Relaxed structures from a DFT study of these cases:
- Ga in place of one Si atom in the top plane of the Si-terminated TaSi2(10-12) surface
- Ga in place of one Si atom 0.4 Å below the Si-terminated TaSi2(10-12) surface
- Ga in place of one Si atom 1.9 Å below the Si-terminated TaSi2(10-12) surface
- Ga in place of one Si atom 4.2 Å below the Si-terminated TaSi2(10-12) surface

They can include metastable forms, forms that only their symmetry keeps from distorting, and reference structures, such as a clean host or a free molecule. Many lattices were held, and may come from another functional. Learned potentials proposed many of the starting structures, and made any amorphous part.

A slab (1 Ga, 51 Si and 24 Ta atoms), relaxed in rev-vdW-DF2 with the first 24 atoms held:
76
Lattice="9.6002 0 0 0 10.607 0 0 0 23.9" pbc="T T F"
Si 1.147 6.573 5.538
Si 5.947 6.573 5.538
Si 3.547 10.157 5.5
Si 8.347 10.157 5.5
Si 2.4 2.47 5.988
Si 7.2 2.47 5.988
Si 3.654 5.536 6.361
Si 8.454 5.536 6.361
Ta 1.2 9.047 6.38
Ta 6 9.047 6.38
Ta 0 1.433 6.81
Ta 4.8 1.433 6.81
Ta 1.2 4.425 7.24
Ta 6 4.425 7.24
Si 3.654 7.937 7.259
Si 8.454 7.937 7.259
Si 2.4 0.395 7.632
Si 7.2 0.395 7.632
Si 3.547 3.315 8.12
Si 8.347 3.315 8.12
Si 1.147 6.899 8.082
Si 5.947 6.899 8.082
Si 0 9.819 8.569
Si 4.8 9.819 8.569
Si 1.251 2.263 8.931
Si 6.051 2.264 8.931
Ta 3.585 5.786 8.978
Ta 8.388 5.786 8.974
Ta 2.388 8.768 9.409
Ta 7.188 8.768 9.41
Ta 3.596 1.162 9.826
Ta 8.396 1.163 9.829
Si 1.24 4.669 9.83
Si 6.043 4.67 9.828
Si 4.788 7.746 10.217
Si 9.589 7.746 10.22
Si 1.133 0.05 10.719
Si 5.935 0.053 10.718
Si 3.547 3.652 10.704
Si 8.352 3.653 10.694
Si 2.384 6.562 11.165
Si 7.185 6.568 11.157
Ta 1.207 2.535 11.544
Ta 6.005 2.538 11.547
Si 3.644 9.636 11.55
Si 8.446 9.641 11.548
Ta 0.003 5.559 11.985
Ta 4.801 5.564 11.977
Si 3.666 1.433 12.424
Si 8.472 1.445 12.435
Ta 1.174 8.51 12.41
Ta 5.975 8.519 12.404
Si 2.37 4.496 12.828
Si 7.18 4.511 12.785
Si 1.163 0.351 13.348
Si 5.964 0.36 13.347
Si 3.523 7.414 13.282
Si 8.322 7.42 13.278
Si 4.804 3.279 13.798
Si 9.598 3.292 13.801
Ta 3.569 9.881 14.122
Ta 8.359 9.885 14.12
Si 1.185 6.428 14.326
Si 5.986 6.435 14.317
Ta 2.412 2.277 14.486
Ta 7.199 2.307 14.491
Ta 3.631 5.262 14.922
Ta 8.368 5.27 14.914
Si 1.19 8.905 15.044
Si 5.994 8.908 15.042
Si 0.064 1.292 15.337
Si 4.864 1.279 15.345
Si 5.981 4.349 15.715
Si 3.873 7.685 15.684
Si 8.638 7.699 15.679
Ga 1.157 4.315 15.897

A slab (1 Ga, 51 Si and 24 Ta atoms), relaxed in rev-vdW-DF2 with the first 24 atoms held:
76
Lattice="9.6002 0 0 0 10.607 0 0 0 23.9" pbc="T T F"
Si 1.147 6.573 5.538
Si 5.947 6.573 5.538
Si 3.547 10.157 5.5
Si 8.347 10.157 5.5
Si 2.4 2.47 5.988
Si 7.2 2.47 5.988
Si 3.654 5.536 6.361
Si 8.454 5.536 6.361
Ta 1.2 9.047 6.38
Ta 6 9.047 6.38
Ta 0 1.433 6.81
Ta 4.8 1.433 6.81
Ta 1.2 4.425 7.24
Ta 6 4.425 7.24
Si 3.654 7.937 7.259
Si 8.454 7.937 7.259
Si 2.4 0.395 7.632
Si 7.2 0.395 7.632
Si 3.547 3.315 8.12
Si 8.347 3.315 8.12
Si 1.147 6.899 8.082
Si 5.947 6.899 8.082
Si 0 9.819 8.569
Si 4.8 9.819 8.569
Si 1.25 2.261 8.932
Si 6.051 2.261 8.932
Ta 3.587 5.788 8.978
Ta 8.387 5.785 8.974
Ta 2.387 8.769 9.41
Ta 7.188 8.77 9.408
Ta 3.594 1.16 9.826
Ta 8.396 1.163 9.84
Si 1.241 4.665 9.828
Si 6.043 4.668 9.826
Si 4.788 7.75 10.216
Si 9.586 7.75 10.214
Si 1.134 0.05 10.734
Si 5.932 0.051 10.72
Si 3.55 3.649 10.693
Si 8.345 3.651 10.694
Si 2.378 6.571 11.154
Si 7.184 6.568 11.153
Ta 1.209 2.538 11.546
Si 8.443 9.63 11.55
Ta 6.008 2.535 11.55
Si 3.643 9.635 11.551
Ta 0 5.554 11.981
Ta 4.8 5.568 11.967
Si 3.659 1.431 12.419
Ta 1.171 8.51 12.404
Ta 5.976 8.515 12.408
Si 8.469 1.422 12.462
Si 2.384 4.516 12.786
Si 7.172 4.517 12.787
Si 3.516 7.413 13.276
Si 8.32 7.401 13.28
Si 1.154 0.346 13.399
Si 5.953 0.356 13.355
Si 4.791 3.286 13.79
Si 9.596 3.307 13.754
Ta 3.56 9.876 14.125
Ta 8.335 9.853 14.109
Si 1.179 6.425 14.322
Si 5.975 6.425 14.302
Ta 2.424 2.322 14.473
Ta 7.162 2.326 14.481
Ta 8.39 5.245 14.928
Ta 3.591 5.258 14.92
Si 1.175 8.93 15.043
Si 5.989 8.894 15.052
Si 4.839 1.294 15.339
Ga 0.02 1.334 15.527
Si 1.161 4.292 15.71
Si 5.952 4.358 15.712
Si 3.863 7.686 15.676
Si 8.652 7.682 15.678

A slab (1 Ga, 51 Si and 24 Ta atoms), relaxed in rev-vdW-DF2 with the first 24 atoms held:
76
Lattice="9.6002 0 0 0 10.607 0 0 0 23.9" pbc="T T F"
Si 1.147 6.573 5.538
Si 5.947 6.573 5.538
Si 3.547 10.157 5.5
Si 8.347 10.157 5.5
Si 2.4 2.47 5.988
Si 7.2 2.47 5.988
Si 3.654 5.536 6.361
Si 8.454 5.536 6.361
Ta 1.2 9.047 6.38
Ta 6 9.047 6.38
Ta 0 1.433 6.81
Ta 4.8 1.433 6.81
Ta 1.2 4.425 7.24
Ta 6 4.425 7.24
Si 3.654 7.937 7.259
Si 8.454 7.937 7.259
Si 2.4 0.395 7.632
Si 7.2 0.395 7.632
Si 3.547 3.315 8.12
Si 8.347 3.315 8.12
Si 1.147 6.899 8.082
Si 5.947 6.899 8.082
Si 0 9.819 8.569
Si 4.8 9.819 8.569
Si 1.251 2.263 8.923
Si 6.051 2.265 8.934
Ta 3.591 5.786 8.977
Ta 8.387 5.786 8.978
Ta 2.389 8.767 9.411
Ta 7.187 8.771 9.41
Ta 3.591 1.161 9.83
Ta 8.394 1.161 9.829
Si 1.243 4.668 9.828
Si 6.047 4.669 9.832
Si 4.789 7.747 10.218
Si 9.587 7.747 10.219
Si 1.126 0.042 10.72
Si 5.93 0.051 10.722
Si 8.359 3.649 10.707
Si 3.551 3.653 10.699
Si 2.385 6.569 11.16
Si 7.183 6.569 11.162
Ta 1.222 2.516 11.516
Ta 6.003 2.541 11.554
Si 3.643 9.637 11.551
Si 8.442 9.637 11.555
Ta 0.001 5.586 11.966
Ta 4.802 5.565 11.976
Si 3.659 1.436 12.434
Si 8.449 1.429 12.432
Ta 1.17 8.516 12.415
Ta 5.969 8.514 12.412
Si 2.363 4.497 12.796
Si 7.193 4.51 12.818
Si 1.17 0.373 13.342
Si 3.511 7.407 13.286
Si 8.311 7.405 13.303
Si 5.955 0.35 13.354
Si 4.796 3.282 13.798
Ga 9.59 3.313 13.768
Ta 3.558 9.872 14.125
Ta 8.355 9.875 14.126
Si 1.168 6.427 14.316
Si 5.978 6.433 14.318
Ta 2.423 2.3 14.519
Ta 7.159 2.291 14.505
Ta 3.593 5.253 14.925
Ta 8.378 5.287 14.978
Si 1.188 8.933 15.057
Si 5.989 8.906 15.056
Si 0.077 1.237 15.344
Si 4.844 1.275 15.346
Si 1.176 4.379 15.743
Si 5.958 4.351 15.715
Si 3.868 7.683 15.684
Si 8.681 7.706 15.704

A slab (1 Ga, 51 Si and 24 Ta atoms), relaxed in rev-vdW-DF2 with the first 24 atoms held:
76
Lattice="9.6002 0 0 0 10.607 0 0 0 23.9" pbc="T T F"
Si 1.147 6.573 5.538
Si 5.947 6.573 5.538
Si 3.547 10.157 5.5
Si 8.347 10.157 5.5
Si 2.4 2.47 5.988
Si 7.2 2.47 5.988
Si 3.654 5.536 6.361
Si 8.454 5.536 6.361
Ta 1.2 9.047 6.38
Ta 6 9.047 6.38
Ta 0 1.433 6.81
Ta 4.8 1.433 6.81
Ta 1.2 4.425 7.24
Ta 6 4.425 7.24
Si 3.654 7.937 7.259
Si 8.454 7.937 7.259
Si 2.4 0.395 7.632
Si 7.2 0.395 7.632
Si 3.547 3.315 8.12
Si 8.347 3.315 8.12
Si 1.147 6.899 8.082
Si 5.947 6.899 8.082
Si 0 9.819 8.569
Si 4.8 9.819 8.569
Si 1.252 2.263 8.934
Si 6.05 2.266 8.934
Ta 3.589 5.784 8.974
Ta 8.39 5.787 8.975
Ta 2.39 8.772 9.406
Ta 7.176 8.761 9.371
Ta 3.595 1.161 9.83
Ta 8.395 1.187 9.818
Si 1.242 4.669 9.83
Si 6.05 4.671 9.832
Si 4.791 7.748 10.215
Si 9.595 7.752 10.217
Si 5.949 0.041 10.723
Si 1.131 0.051 10.724
Si 3.553 3.65 10.698
Si 8.353 3.657 10.702
Si 2.385 6.564 11.15
Si 7.187 6.59 11.156
Si 3.645 9.639 11.55
Ta 1.211 2.539 11.556
Ta 6.009 2.535 11.552
Ga 8.408 9.621 11.587
Ta 0.003 5.568 11.981
Ta 4.806 5.562 11.977
Si 3.666 1.432 12.433
Si 8.463 1.441 12.437
Ta 1.206 8.498 12.423
Ta 5.935 8.497 12.436
Si 2.381 4.515 12.791
Si 7.181 4.518 12.792
Si 3.513 7.399 13.289
Si 8.323 7.435 13.287
Si 1.158 0.344 13.357
Si 5.984 0.342 13.356
Si 4.8 3.278 13.797
Si 9.597 3.278 13.799
Ta 3.561 9.868 14.124
Ta 8.363 9.884 14.218
Si 1.181 6.427 14.317
Si 5.986 6.425 14.316
Ta 2.395 2.306 14.491
Ta 7.192 2.312 14.498
Ta 3.6 5.247 14.926
Ta 8.401 5.249 14.928
Si 1.204 8.898 15.065
Si 5.985 8.908 15.079
Si 4.856 1.262 15.331
Si 0.065 1.28 15.352
Si 1.175 4.345 15.71
Si 5.97 4.345 15.713
Si 3.883 7.679 15.689
Si 8.657 7.669 15.697
